Relaxed crystal structures

Co4Ga3Ge (P4/mmm), relaxed in r2SCAN:
{"group": "P4/mmm", "cell": {"a": 2.87, "c": 11.392}, "sites": [["Co", "2g", 0, 0, 0.1241], ["Co", "2g", 0, 0, 0.3782], ["Ga", "1c", 0.5, 0.5, 0], ["Ga", "2h", 0.5, 0.5, 0.2476], ["Ge", "1d", 0.5, 0.5, 0.5]]}
